Relaxed structures: amorphous Ta57La32Al11 oxide

A learned potential made each cell by melting and quenching, and DFT then relaxed it at 0 K.

A cell of the glass, with its volume free (Al4La10O66Ta18), relaxed in r2SCAN+rVV10:
98
Lattice="11.2101 0 0 0 11.2101 0 0 0 11.2101" pbc="T T T"
O 2.853 5.719 0.09
O 1.125 9.927 0.132
La 8.486 1.819 0.159
O 4.803 11.161 0.471
O 6.19 2.79 0.568
Ta 10.317 10.381 0.62
O 9.564 3.731 0.783
Ta 2.691 3.849 0.787
O 6.194 6.126 0.824
O 10.849 6.069 0.842
La 2.393 0.432 1.135
O 5.937 8.611 1.233
O 8.641 11.016 1.377
La 1.34 7.788 1.495
O 1.504 2.994 1.851
O 0.174 0.22 2.032
O 4.098 3.754 2.108
O 8.547 6.967 2.272
Ta 6.106 3.216 2.429
O 7.825 2.342 2.543
Ta 6.602 7.206 2.47
O 10.614 8.77 2.474
O 2.78 9.543 2.468
La 9.321 4.823 2.864
O 6.766 4.877 2.852
O 2.329 6.309 3.11
O 7.437 8.966 3.102
O 2.837 0.857 3.425
O 4.908 7.206 3.36
La 7.496 0.047 3.452
Ta 9.191 8.322 3.733
Al 11.107 11.197 3.703
O 5.599 2.029 3.95
O 0.064 3.964 3.903
La 2.502 3.129 4.034
Ta 2.983 10.279 4.171
O 9.588 10.405 4.158
O 5.021 10.618 4.3
O 7.218 6.83 4.415
Ta 3.501 6.625 4.503
O 9.928 6.719 4.539
O 10.966 1.456 4.703
O 1.107 10.357 4.693
O 3.849 4.829 4.935
O 2.946 8.5 5.12
O 9.021 4.168 5.212
Ta 5.116 0.894 5.536
Ta 10.734 3.19 5.506
O 8.37 8.763 5.54
Al 9.398 5.776 5.935
O 1.909 6.458 5.909
O 7.021 0.488 5.962
O 3.888 2.332 5.991
O 1.371 3.503 6.143
Ta 6.929 7.554 6.117
O 3.368 11.14 6.064
O 5.177 6.74 6.185
Al 1.676 8.154 6.392
O 11.192 8.463 6.68
La 10.624 10.826 6.668
O 10.739 5.011 6.751
Al 1.268 5.125 6.801
O 9.625 2.061 6.867
O 6.217 9.154 7.049
O 6.866 3.577 7.083
O 8.217 6.502 7.078
La 4.721 4.485 7.162
O 1.122 1.128 7.322
O 5.187 0.712 7.568
Ta 2.909 1.181 7.558
Ta 6.901 10.715 7.766
Ta 8.293 2.818 7.938
O 2.486 8.606 7.889
O 8.675 10.209 7.995
O 2.419 5.299 8.164
O 3.567 2.699 8.486
La 9.912 8.103 8.791
O 0.288 9.984 8.788
O 7.513 1.433 8.912
O 11.035 5.902 9.143
O 2.936 0.019 9.168
O 5.751 4.933 9.337
O 9.124 3.663 9.374
Ta 1.953 9.52 9.434
O 6.197 10.524 9.57
Ta 1.667 5.85 9.779
O 6.178 7.907 9.794
La 5.128 1.628 9.94
O 1.315 7.68 10.131
O 8.6 6.117 10.256
Ta 6.687 6.207 10.272
O 10.258 0.571 10.647
O 0.939 4.216 10.6
O 3.556 8.912 10.639
Ta 10.177 4.978 10.717
O 9.762 8.874 10.881
Ta 5.28 9.461 10.942
O 3.218 2.376 11.071

A cell of the glass, with its volume free (Al3La10O67Ta19), relaxed in r2SCAN+rVV10:
99
Lattice="11.1138 0 0 0 11.1138 0 0 0 11.1138" pbc="T T T"
O 1.02 4.474 -0.001
Ta 4.109 0.156 0.191
O 8.298 7.802 0.329
Ta 6.861 8.998 0.29
O 10.031 6.046 0.57
O 6.244 5.198 0.836
O 5.809 10.766 0.943
Ta 5.565 3.345 0.956
O 2.428 10.952 1.062
O 9.702 1.087 1.207
O 4.189 1.976 1.167
O 5.619 7.781 1.203
O 3.589 6.294 1.326
O 10.073 3.543 1.362
O 0.143 9.633 1.485
O 7.182 2.366 1.567
La 1.175 6.446 1.628
O 8.092 9.997 1.587
La 1.38 2.616 1.822
Ta 9.795 10.576 2.288
Al 1.671 10.206 2.503
Ta 8.956 2.588 2.569
O 2.257 8.46 2.609
O 4.992 3.908 2.755
O 1.617 4.598 2.877
La 5.856 6.315 3.047
O 0.414 0.253 3.253
O 8.701 0.851 3.445
O 8.05 4.105 3.368
O 8.048 6.955 3.456
La 6.395 11.01 3.506
O 3.109 10.532 3.622
O 10.561 2.708 3.732
O 0.089 6.85 3.754
O 5.314 8.895 3.761
O 9.596 9.347 3.797
O 2.519 2.18 3.958
Al 4.12 3.025 4.003
Ta 3.492 8.525 4.059
Ta 9.551 7.521 4.309
O 4.913 1.483 4.388
O 3.898 6.702 4.491
Al 3.264 0.718 4.811
Ta 0.007 1.331 5.056
La 1.139 4.817 5.084
Ta 7.859 4.53 5.244
O 3.784 4.117 5.307
O 6.198 5.4 5.339
O 9.527 5.563 5.299
O 1.586 0.362 5.616
O 2.461 8.771 5.604
O 7.84 2.785 5.701
O 6.848 10.777 5.765
O 9.796 0.577 6.017
O 9.155 7.93 6.158
O 0.295 2.761 6.27
O 3.941 11.071 6.339
Ta 4.378 5.605 6.369
O 2.588 5.841 6.786
Ta 1.956 10.04 6.965
Ta 5.78 0.336 7.097
O 0.151 6.077 7.116
O 4.916 7.371 7.156
O 8.233 4.894 7.276
Ta 9.469 6.349 7.329
O 0.257 9.528 7.373
O 5.248 2.172 7.478
La 9.094 2.584 7.68
La 9.044 10.016 7.747
O 4.832 4.672 7.972
O 7.461 0.825 8.138
O 5.513 9.917 8.153
O 2.732 8.894 8.316
O 1.903 0.33 8.353
O 8.836 7.728 8.591
O 2.619 3.115 8.697
Ta 4.56 8.368 8.714
O 10.412 0.946 8.769
O 11.101 3.588 8.929
La 1.673 5.561 8.922
Ta 0.99 1.905 8.995
Ta 4.537 3.015 9.006
O 9.97 5.772 9.272
O 3.606 6.79 9.647
O 4.092 1.141 9.73
O 5.933 7.691 9.946
O 7.407 9.969 9.934
O 10.069 9.432 10.047
O 8.834 3.194 10.095
La 1.184 9.833 10.23
O 6.073 2.614 10.264
Ta 9.809 7.539 10.305
O 0.692 7.502 10.372
O 3.984 9.589 10.425
La 7.92 1.05 10.631
O 4.323 4.324 10.651
Ta 10.231 4.356 10.694
O 1.117 1.55 10.751
Ta 4.81 6.315 11.098

A cell of the glass, with its volume free (Al4La11O70Ta19), relaxed in r2SCAN+rVV10:
104
Lattice="11.4494 0 0 0 11.4494 0 0 0 11.4494" pbc="T T T"
O 8.642 6.74 0.115
Ta 7.505 5.162 0.182
O 7.34 1.287 0.315
O 10.406 11.256 0.325
Ta 10.593 7.11 0.438
O 8.942 3.888 0.517
La 4.802 1.642 0.659
Ta 3.234 9.922 0.703
O 1.333 10.275 0.703
O 0.514 3.482 0.797
Ta 1.631 5.072 0.756
O 5.987 6.224 0.835
Ta 8.461 11.41 0.846
O 1.126 6.861 0.906
O 6.245 3.799 1.2
O 3.575 5.233 1.206
O 4.238 8.212 1.232
La 6.897 8.486 1.168
O 4.825 10.828 1.436
O 10.389 8.67 1.516
Al 11.256 10.177 1.5
O 2.446 1.588 2.005
O 10.44 5.902 2.078
O 7.572 10.516 2.28
O 9.324 1.089 2.365
Ta 5.114 4.942 2.361
O 7.832 5.625 2.463
La 7.849 2.867 2.715
O 2.743 9.546 2.693
O 6.061 1.384 2.817
O 1.597 4.611 2.801
O 3.977 3.53 3.063
O 11.401 10.985 3.056
O 5.059 6.549 3.286
Ta 3.963 8.169 3.269
O 5.701 9.061 3.317
Ta 2.258 2.733 3.462
O 2.475 6.943 3.542
Ta 5.828 11.055 3.463
O 0.184 2.48 3.572
Ta 9.318 5.967 3.554
Ta 10.551 1.06 3.901
O 6.2 4.255 4.032
O 4.185 11.172 4.325
O 9.108 4.363 4.524
Ta 1.467 5.706 4.536
O 8.992 7.569 4.556
O 11.108 6.098 4.668
La 1.804 10.455 4.773
O 2.298 1.456 4.887
O 8.934 1.84 4.9
O 1.853 3.965 5.21
O 0.472 8.635 5.222
O 3.682 8.56 5.245
O 6.67 11.185 5.151
O 11.133 0.419 5.583
O 4.714 2.601 5.659
Ta 5.659 4.1 5.836
O 4.661 5.717 5.836
Al 8.999 3.33 5.929
Ta 10.388 7.944 5.914
O 2.085 6.492 6.213
La 4.661 0.457 6.551
Ta 3.879 7.213 6.612
La 8.526 11.4 6.585
O 7.405 3.797 6.67
La 1.166 2.245 6.8
O 9.793 9.419 6.896
O 10.215 2.993 7.135
O 2.554 10.813 7.086
O 5.628 7.993 7.224
O 10.672 6.754 7.288
O 6.619 1.456 7.737
O 5.024 4.085 7.934
O 3.206 1.79 8.117
O 1.934 4.063 8.169
O 7.566 10.009 8.288
O 3.407 7.071 8.413
O 9.675 0.581 8.464
O 1.252 8.95 8.58
O 4.595 10.362 8.597
Al 9.831 2.278 8.74
Ta 6.624 3.053 8.707
La 0.986 6.468 8.741
Ta 6.018 9.148 8.654
Ta 2.444 10.311 8.956
Ta 3.42 3.341 9.077
O 0.989 0.01 9.322
O 8.382 3.036 9.278
La 10.368 10.003 9.326
O 5.309 2.596 9.968
O 10.949 2.615 10.014
O 6.789 4.941 9.962
O 10.9 7.936 10.252
O 6.072 8.26 10.282
O 2.43 5.282 10.43
O 3.127 8.942 10.465
La 4.233 6.779 10.717
O 2.888 2.748 10.782
O 11.156 5.41 10.841
O 3.247 11.417 10.856
Al 10.546 3.809 11.225
O 8.16 9.928 11.183
La 1.126 1.253 11.362

A cell of the glass, with its volume free (Al3La11O66Ta18), relaxed in r2SCAN+rVV10:
98
Lattice="11.0325 0 0 0 11.0325 0 0 0 11.0325" pbc="T T T"
O 3.866 1.414 0.007
Ta 10.417 2.258 0.242
O 8.703 1.526 0.332
O 1.771 9.851 0.275
La 9.878 9.674 0.522
Ta 7.46 6.259 0.608
O 4.787 9.927 0.572
Ta 2.265 0.788 0.672
Ta 1.881 7.978 0.661
Ta 4.935 8.124 0.781
O 1.585 5.862 1.01
O 1.698 2.735 1.148
O 4.185 4.328 1.339
O 10.058 3.482 1.634
O 5.651 6.387 1.572
O 8.461 7.833 1.557
O 10.93 0.599 1.662
O 7.833 10.403 1.691
O 0.383 8.155 1.935
Ta 2.364 4.392 1.988
La 10.369 5.819 1.977
O 3.272 8.16 1.964
O 8.009 5.239 2.272
O 2.708 0.333 2.428
La 7.954 2.703 2.437
O 5.792 8.689 2.557
Al 4.914 5.417 2.834
O 5.945 1.42 2.966
Ta 7.596 9.039 2.99
O 3.242 5.729 3.215
Al 10.418 0.233 3.301
O 9.681 9.663 3.295
O 3.308 3.101 3.408
O 5.973 4.077 3.444
O 1.024 4.358 3.395
La 3.811 9.779 3.847
O 9.577 1.601 3.964
O 8.224 7.351 4.041
Ta 4.895 2.419 4.093
Ta 0.14 8.518 4.074
Ta 7.497 5.629 4.241
O 5.781 6.451 4.218
O 10.837 6.712 4.201
O 1.976 8.338 4.28
O 6.862 10.004 4.462
O 0.673 10.862 4.461
La 1.492 2.226 4.607
O 8.481 3.853 4.55
O 3.773 1.059 5.003
La 1.926 5.951 5.126
O 4.24 5.422 5.709
Ta 9.216 2.426 5.76
O 5.378 3.056 5.839
O 7.495 1.324 5.907
O 10.73 8.887 5.886
Al 6.912 10.698 6.019
O 10.812 3.314 6.098
O 7.363 5.669 6.123
O 4.918 8.37 6.119
O 2.376 3.835 6.325
Ta 5.601 6.682 6.391
O 2.56 10.052 6.367
O 10.126 0.775 6.539
Ta 0.527 10.53 6.626
O 5.513 0.374 6.888
O 1.632 1.262 6.968
O 7.864 9.694 7.03
Ta 3.521 0.595 7.169
O 1.66 7.311 7.23
O 8.221 3.112 7.34
Ta 3.975 4.325 7.317
Ta 6.383 2.273 7.385
O 4.133 2.324 7.869
O 4.353 6.255 7.879
O 5.855 4.123 8.022
O 6.717 7.086 7.997
O 10.813 5.575 8.11
O 0.4 9.603 8.23
La 0.889 3.29 8.3
Ta 0.098 7.438 8.32
La 3.503 8.502 8.271
O 9.232 7.664 8.462
La 8.412 5.206 8.596
Ta 7.476 8.78 8.577
O 3.408 10.803 8.765
O 2.961 4.322 8.955
O 5.824 9.558 8.953
O 6.439 1.851 9.206
O 10.156 3.393 9.808
O 8.333 9.863 9.927
O 0.716 7.617 10.089
O 0.821 1.294 10.305
La 4.808 3.506 10.301
O 6.852 4.771 10.612
O 3.51 7.588 10.563
La 6.485 0.094 10.747
O 6.544 7.742 10.708
O 9.147 6.039 10.832

A cell of the glass, with its volume free (Al4La10O66Ta18), relaxed in r2SCAN+rVV10:
98
Lattice="11.2406 0 0 0 11.2406 0 0 0 11.2406" pbc="T T T"
O 9.822 6.835 0.149
Ta 9.676 2.335 0.228
O 0.237 9.024 0.162
Ta 6.976 4.272 0.342
O 10.05 0.462 0.42
O 8.923 4.172 0.46
O 2.966 10.249 0.543
La 5.189 9.55 0.701
O 7.691 2.074 0.758
Ta 1.228 3.657 0.77
O 5.338 0.686 1.032
Al 10.132 9.963 0.99
O 1.876 7.441 1.073
O 5.487 3.523 1.182
O 0.237 5.312 1.341
O 7.329 7.895 1.277
O 4.542 7.053 1.446
Ta 1.688 9.382 1.48
O 1.689 1.733 1.646
O 10.796 2.874 1.759
O 7.457 10.654 1.802
Al 6.834 1.032 1.879
O 7.096 5.423 1.986
O 2.537 4.222 2.061
O 0.363 10.619 2.06
La 3.912 2.278 2.346
O 9.575 8.929 2.378
La 9.458 5.8 2.469
Ta 5.93 6.81 2.608
Ta 7.798 9.201 2.932
Ta 0.359 1.269 3.015
O 5.796 8.768 2.966
La 2.593 6.268 3.074
O 2.495 9.089 3.192
O 9.721 1.084 3.29
O 6.937 1.601 3.523
O 0.295 6.498 3.683
O 8.764 3.917 3.843
O 7.678 7.27 3.785
O 4.954 5.794 3.915
Al 8.561 2.16 3.972
O 0.846 2.659 4.126
O 4.319 11.235 4.081
O 1.231 0.094 4.376
O 4.28 2.988 4.702
O 7.865 9.579 4.775
Ta 2.824 10.316 4.801
O 9.424 6.151 5.111
Al 5.041 4.513 5.195
O 2.031 5.341 5.337
Ta 0.211 5.788 5.422
La 5.667 1.28 5.604
O 6.641 3.813 5.585
O 8.686 2.221 5.724
Ta 8.491 4.455 5.737
Ta 8.118 7.791 5.673
O 2.903 8.857 5.885
O 10.619 4.171 6.022
La 1.272 2.391 6.33
O 2.935 0.503 6.355
O 7.454 6.067 6.38
O 9.697 8.417 6.366
O 4.614 5.341 6.658
O 0.462 6.997 6.836
O 6.952 8.488 7.058
O 5.009 10.557 7.081
O 10.69 1.388 7.588
La 2.803 6.395 7.551
O 7.346 0.982 7.718
Ta 8.918 2.024 7.684
O 8.511 3.918 7.655
O 2.045 4.042 7.867
Ta 10.519 8.058 8.109
Ta 3.471 0.164 8.204
Ta 5.678 9.166 8.266
La 6.282 5.414 8.359
O 4.569 7.746 8.396
O 4.541 2.037 8.537
O 10.625 9.802 8.497
O 2.127 1.537 8.676
O 2.265 10.192 8.791
O 8.949 7.378 8.893
Ta 3.197 3.348 9.191
O 4.148 4.932 9.274
O 0.6 7.271 9.318
O 4.901 10.643 9.523
La 0.406 0.254 9.624
O 8.932 1.938 9.636
O 6.592 3.571 9.836
La 6.443 1.3 9.934
O 6.646 8.781 9.913
O 0.088 2.697 10.543
O 1.461 5.115 10.555
O 7.03 6.025 10.624
Ta 8.178 7.761 10.72
O 2.822 2.945 10.981
O 8.944 9.409 11.003
Ta 0.521 6.692 11.153

A cell of the glass, with its volume free (Al3La10O67Ta19), relaxed in r2SCAN+rVV10:
99
Lattice="11.3248 0 0 0 11.3248 0 0 0 11.3248" pbc="T T T"
O 5.703 8.325 0.04
Ta 1.75 8.643 0.235
Ta 0.363 3.444 0.3
La 9.807 0.284 0.68
O 7.776 1.466 0.679
O 9.046 6.997 0.727
Ta 5.783 1.381 0.814
O 3.241 9.475 0.931
La 2.219 0.59 1.073
O 1.915 4.247 1.11
O 7.944 4.412 1.119
O 10.675 4.829 1.124
O 0.528 10.091 1.138
O 8.349 9.513 1.157
O 5.979 10.783 1.229
O 0.232 1.845 1.291
O 3.764 6.615 1.373
Al 9.181 5.508 1.677
Ta 2.151 6.025 1.857
O 1.307 7.867 2.042
Al 8.621 7.972 2.203
O 5.671 2.124 2.49
La 4.827 8.586 2.486
O 6.954 7.881 2.84
O 3.087 1.572 2.95
O 10.072 8.608 3.023
Ta 0.205 9.712 3.091
O 8.927 6.248 3.186
O 10.578 11.302 3.171
O 2.203 10.353 3.265
O 2.521 5.821 3.659
O 4.972 10.647 3.817
O 7.683 3.536 3.912
O 0.201 3.052 4.099
Ta 3.225 0.32 4.235
O 5.029 4.523 4.234
La 9.46 2.032 4.446
Ta 6.003 2.91 4.463
La 7.111 6.163 4.459
O 4.83 7.333 4.745
O 7.314 0.838 4.78
O 0.433 9.544 5.092
O 4.699 1.407 5.21
O 0.154 5.728 5.306
O 1.764 0.812 5.381
Ta 3.668 5.623 5.364
Ta 5.925 11.167 5.455
Ta 0.522 3.97 5.635
O 2.463 4.268 5.868
O 8.442 7.545 5.884
O 6.278 9.315 5.897
O 3.752 10.175 5.937
O 6.449 3.189 6.245
O 10.027 3.553 6.261
Ta 0.523 11.06 6.309
O 10.381 0.819 6.378
O 2.955 7.233 6.392
Ta 4.423 8.477 6.419
La 10.91 7.517 6.479
O 4.864 5.27 6.717
O 5.872 0.222 7.428
Ta 7.678 8.35 7.402
O 8.275 10.195 7.386
O 0.952 2.991 7.469
O 5.936 7.453 7.519
O 11.113 9.65 7.585
O 1.592 11.318 7.92
O 4.287 9.101 8.269
O 3.738 2.461 8.446
La 10.076 2.68 8.421
La 5.734 3.968 8.358
O 0.652 6.758 8.447
O 9.071 7.535 8.367
O 7.949 1.742 8.739
Ta 7.406 11.324 8.675
La 3.862 0.115 8.932
Ta 2.137 3.321 8.903
O 2.887 5.007 9.135
O 6.817 8.934 9.297
Ta 0.425 10.319 9.256
O 8.314 4.341 9.479
Al 2.016 6.472 9.507
O 5.528 5.998 9.639
Ta 5.129 7.746 9.57
O 10.778 0.445 9.757
O 0.268 4.243 9.795
O 3.173 7.735 10.031
La 10.226 6.488 10.115
O 6.04 11.275 10.083
O 8.455 10.625 10.179
O 0.047 8.779 10.32
O 2.069 10.353 10.261
O 1.703 2.274 10.422
O 6.101 2.868 10.763
O 9.82 2.641 10.949
Ta 7.976 3.283 11.015
O 1.316 6.649 11.191
Ta 6.974 9.786 11.234
O 4.114 1.131 11.286
